Relaxed surfaces of LiNi3O4 (Cmmm)

Miller indices refer to the conventional cell with roughly a = 8.4 Å, b = 5.8 Å, c = 2.9 Å. A slab's termination, or an adsorbate's site, needn't be the most stable one. Unless it was free, the lattice is the bulk crystal's, which may come from another functional.

A (100) slab (3 Li, 9 Ni and 12 O atoms, net moment 3 μB), relaxed in r2SCAN with the first 8 atoms held:
24
Lattice="2.8701 0 0 0 5.8701 0 0 0 24.3978" pbc="T T F"
O 0 0.008 11.207
Ni 1.435 1.473 11.179
O 0 2.937 11.151
Ni 1.435 4.408 11.179
Li 0 0.007 13.239
O 1.435 1.656 13.247
Ni 0 2.942 13.239
O 1.435 4.228 13.231
O 0 0.002 7.054
Ni 1.435 1.499 7.11
O 0 2.934 7.068
Ni 1.435 4.372 7.096
Ni 0 0.003 9.113
O 1.435 1.299 9.119
Li 0 2.941 9.111
O 1.435 4.578 9.126
O 0 0.003 15.28
Ni 1.435 1.477 15.313
O 0 2.946 15.322
Ni 1.435 4.414 15.303
Ni 0 0.021 17.329
O 1.435 1.283 17.338
Li 0 2.965 17.311
O 1.435 4.628 17.342

A (021) slab (5 Li, 15 Ni and 20 O atoms, net moment 5 μB), relaxed in r2SCAN with the first 8 atoms held:
40
Lattice="5.8148 0 0 -0.0222 5.8183 0 0 0 22.5219" pbc="T T F"
O 4.385 4.4 11.134
Li 0.126 0.134 11.261
Ni 3.034 0.134 11.261
O 4.5 1.567 11.259
Ni 0.115 3.043 11.261
Ni 3.023 3.043 11.261
O 1.545 4.518 11.263
O 1.66 1.686 11.388
O 1.43 1.435 7.083
Ni 0.111 0.109 7.184
Ni 2.988 0.15 7.197
O 4.576 1.447 7.158
Ni 0.134 2.986 7.194
Li 2.975 2.986 7.208
O 1.425 4.579 7.161
O 4.538 4.56 7.278
O 5.809 0.001 9.212
O 3.003 0.13 9.212
Li 1.549 1.561 9.178
Ni 4.481 1.561 9.213
O 0.113 3.011 9.21
O 3.1 3.128 9.242
Ni 1.54 4.492 9.21
Ni 4.457 4.479 9.205
O 3.064 0.138 13.309
O 0.258 0.267 13.31
Ni 1.588 1.607 13.317
Ni 4.505 1.593 13.312
O 2.945 2.958 13.28
O 0.118 3.074 13.312
Ni 1.564 4.525 13.309
Li 4.496 4.525 13.344
O 1.507 1.526 15.243
Ni 3.079 0.117 15.325
Ni 0.141 0.159 15.338
Ni 0.096 3.1 15.328
Li 3.07 3.1 15.314
O 4.62 1.506 15.361
O 1.469 4.638 15.364
O 4.616 4.65 15.439
